Relaxed point defects in CdZn2Se3 (Cc)

Each is one defect in a periodic cell, named by the atoms that it adds and removes. Nearby atoms may have rearranged, and its site needn't be the most stable one. Unless it was free, the lattice is the bulk crystal's, which may come from another functional.

K in place of one Zn atom (Cd8KSe24Zn15, charge +1), relaxed in r2SCAN+rVV10:
48
Lattice="-5.8611 6.1578 6.666 -5.8611 -6.1578 6.666 8.3063 6.1578 6.6788" pbc="T T T"
Cd -1.141 -0.802 3.352
Se -0.059 1.643 3.41
Se -4.799 1.07 5.645
Se -0.552 2.293 5.691
Se -4.535 -2.942 5.818
Se -4.682 5.037 5.82
Se -1.079 -1.353 5.919
Se 2.466 4.869 5.911
Zn -5.791 -0.967 6.588
Cd -2.455 0.711 6.697
Zn 4.754 5.033 6.687
Zn 1.603 2.759 6.765
Zn -2.718 5.771 6.974
Se -5.761 -0.773 8.959
Se -5.832 3.182 9.066
Se 4.695 5.165 9.121
Se -2.286 -3.275 9.162
Se -2.236 1.266 9.221
Se 1.392 2.924 9.172
Se -2.522 5.231 9.238
Se 1.189 7.269 9.239
Zn -6.903 1.166 9.824
Cd -3.384 -1.008 9.948
Cd 0.04 5.056 9.934
Zn 3.517 7.19 9.864
Zn 0.053 1.056 9.964
Zn -3.581 3.138 9.953
Zn 3.719 3.128 10.011
Zn -0.004 9.223 10.013
Zn -3.517 7.251 10.288
K -7.802 -1.752 10.86
Se -7.042 0.946 12.398
Se -0.15 0.942 12.414
Se -3.461 3.137 12.381
Se 0.19 9.35 12.449
Se 0.231 4.839 12.53
Se -3.215 6.907 12.643
Cd 2.347 1.124 12.832
Zn -1.198 3.005 13.249
Cd -4.55 0.943 13.315
Zn -4.647 5.046 13.336
Zn 2.459 9.19 13.321
Zn -8.128 2.895 13.384
Cd -0.715 7.093 13.393
Se -1.153 2.871 15.614
Se -4.922 5.125 15.765
Se -0.997 7.24 16.002
Cd -2.431 5.004 16.355

K in place of one Zn atom (Cd16KSe48Zn31, charge -1), relaxed in r2SCAN+rVV10:
96
Lattice="4.6385 0 -13.3384 -14.1674 0 -0.0128 -7.0837 12.3156 -0.0064" pbc="T T T"
Cd -2.469 1.122 -13.335
Zn -6.046 3.027 -13.314
Zn -2.483 9.164 -13.328
Zn -9.573 9.268 -13.335
Cd -9.582 1.096 -13.237
Se 0.68 2.88 -11.141
Se -9.444 5.411 -11.073
Se -5.949 2.893 -10.868
Se -2.702 5.185 -10.914
Se -2.384 9.076 -10.878
Se -9.487 9.224 -10.889
Se -13.284 11.286 -10.919
Se -6.095 11.304 -10.915
Se -2.541 1.093 -10.72
Se -9.579 1.239 -10.659
Se -13.018 7.274 -10.742
Se -5.959 7.361 -10.743
Zn -0.207 0.95 -10.071
Cd -0.222 5.086 -10.115
Zn -10.641 7.234 -10.103
Cd -3.58 11.285 -10.071
Zn -7.293 0.993 -10.042
Zn -3.655 3.12 -10.018
Cd -7.111 5.091 -10.036
Zn -3.682 7.226 -9.996
Zn -14.263 9.252 -10.028
Zn -7.188 9.322 -10.027
Cd -10.867 11.246 -9.976
K -11.191 3.64 -9.535
Se -7.245 0.981 -7.567
Se -0.163 0.99 -7.602
Se -3.496 3.23 -7.559
Se -10.803 7.118 -7.607
Se -3.703 7.164 -7.555
Se -14.146 9.365 -7.57
Se -7.072 9.362 -7.564
Se -14.107 4.97 -7.478
Se -7.077 4.979 -7.406
Se -17.724 11.125 -7.439
Se -10.634 11.138 -7.38
Cd -15.361 7.175 -6.751
Cd -4.76 1.071 -6.719
Zn -1.191 3.022 -6.692
Se -10.567 3.169 -6.736
Zn -4.762 5.141 -6.689
Cd -8.324 7.198 -6.714
Zn -11.85 9.138 -6.703
Zn -4.787 9.173 -6.672
Zn -15.414 11.287 -6.688
Zn -8.299 11.294 -6.698
Cd -11.896 0.955 -6.595
Zn -8.206 2.985 -6.569
Zn -11.855 5.177 -6.493
Se -11.783 9.129 -4.25
Se -8.427 11.284 -4.25
Se -1.117 2.926 -4.238
Se -4.861 5.17 -4.243
Se -4.715 9.093 -4.213
Se -15.523 11.306 -4.235
Se -4.682 1.176 -4.09
Se -8.162 2.901 -4.115
Se -12.036 5.228 -4.081
Se -15.365 7.323 -4.123
Se -8.281 7.288 -4.083
Se -11.848 1.076 -3.957
Zn -2.369 1.01 -3.361
Cd -9.497 5.042 -3.385
Cd -2.377 5.08 -3.375
Zn -16.587 9.28 -3.362
Zn -9.5 9.275 -3.353
Cd -13.029 11.294 -3.382
Zn -9.503 1.012 -3.307
Zn -13.006 3.109 -3.304
Zn -5.898 3.151 -3.343
Zn -5.957 7.175 -3.348
Zn -13.07 7.285 -3.328
Cd -5.998 11.189 -3.265
Se -9.604 1.009 -0.861
Se -2.484 0.997 -0.926
Se -12.964 3.217 -0.865
Se -5.908 3.262 -0.936
Se -6.049 7.165 -0.894
Se -13.148 7.281 -0.923
Se -16.505 9.383 -0.901
Se -9.403 9.376 -0.896
Se -16.496 5.002 -0.774
Se -12.97 11.219 -0.757
Se -9.474 5.007 -0.744
Se -20.1 11.169 -0.678
Zn -3.608 3.01 -0.146
Zn -14.152 5.207 -0.1
Zn -7.156 5.155 -0.021
Cd -17.724 7.209 -0.027
Cd -10.68 7.232 -0.022
Zn -17.76 11.294 -0.031
Zn -10.645 11.303 -0.024
